Relaxed point defects in In3GaO6 (R-3)

Each is one defect in a periodic cell, named by the atoms that it adds and removes. Nearby atoms may have rearranged, and its site needn't be the most stable one. Unless it was free, the lattice is the bulk crystal's, which may come from another functional.

One O vacancy (Ga8In24O47), relaxed in r2SCAN:
79
Lattice="0 0 -10.5782 -8.9399 5.1615 -3.5261 0 10.323 3.5261" pbc="T T T"
O -8.013 6.393 -12.831
Ga -4.474 2.585 -12.332
In -6.756 4.837 -11.926
O -8.167 8.811 -11.305
Ga -0.019 0.046 -10.554
O -1.01 3.764 -9.805
O -7.238 4.959 -9.836
O -5.491 11.513 -9.845
O -3.866 6.311 -9.355
O -3.506 8.988 -9.377
O -5.981 7.958 -9.329
In -8.106 8.29 -9.265
O -8.356 14.049 -9.347
In -3.056 4.3 -9.222
In -7.562 12.059 -9.239
Ga -0.007 5.146 -8.823
In -5.83 6.01 -8.415
In -2.277 7.422 -8.395
In -5.269 9.816 -8.395
O -2.95 2.367 -8.268
O -5.058 4.017 -8.296
O -7.407 10.117 -8.285
In -0.798 1.951 -8.056
O -7.97 6.564 -7.858
O -1.711 5.366 -7.774
O -3.773 11.329 -7.788
O -6.186 13.093 -7.79
O -5.519 6.365 -6.341
O -2.773 7.563 -6.323
O -5.16 9.327 -6.32
O -3.547 3.834 -5.812
O -8.355 8.888 -5.826
O -1.537 10.529 -5.794
O -8 11.549 -5.82
In -2.207 5.507 -5.718
In -7.57 6.901 -5.739
In -3.646 10.852 -5.714
In -6.642 13.211 -5.72
Ga -4.479 7.752 -5.29
Ga -8.879 15.381 -5.209
In -5.305 4.662 -4.863
In -1.382 8.588 -4.871
In -6.744 9.99 -4.872
In -2.331 2.307 -4.826
O -0.948 3.916 -4.791
O -7.419 4.973 -4.76
O -0.6 6.589 -4.757
O -5.42 11.674 -4.761
O -3.793 6.174 -4.262
O -6.192 7.925 -4.268
O -3.449 9.131 -4.258
O -8.228 13.874 -4.225
Ga -0.005 5.155 -3.525
Ga -4.482 12.91 -3.524
O -2.768 2.396 -2.775
O -5.167 4.158 -2.793
O -0.999 8.959 -2.783
O -7.227 10.153 -2.811
O -1.54 5.351 -2.291
O -3.881 11.484 -2.273
O -6.007 13.114 -2.279
In -3.664 5.673 -2.185
In -6.686 8.071 -2.196
In -3.089 9.489 -2.199
In -8.131 13.412 -2.14
O -0.589 1.441 -1.256
In -1.372 3.431 -1.284
In -0.814 7.195 -1.329
O -2.925 7.545 -1.255
O -5.051 9.172 -1.258
In -5.868 11.157 -1.341
O -5.417 6.516 -1.232
O -1.658 10.602 -0.804
O -3.454 3.97 -0.724
O -7.929 11.719 -0.73
Ga -4.463 7.747 -0.015
O -0.699 6.742 0.74
In -2.187 10.665 1.327
O -0.956 9.117 2.292
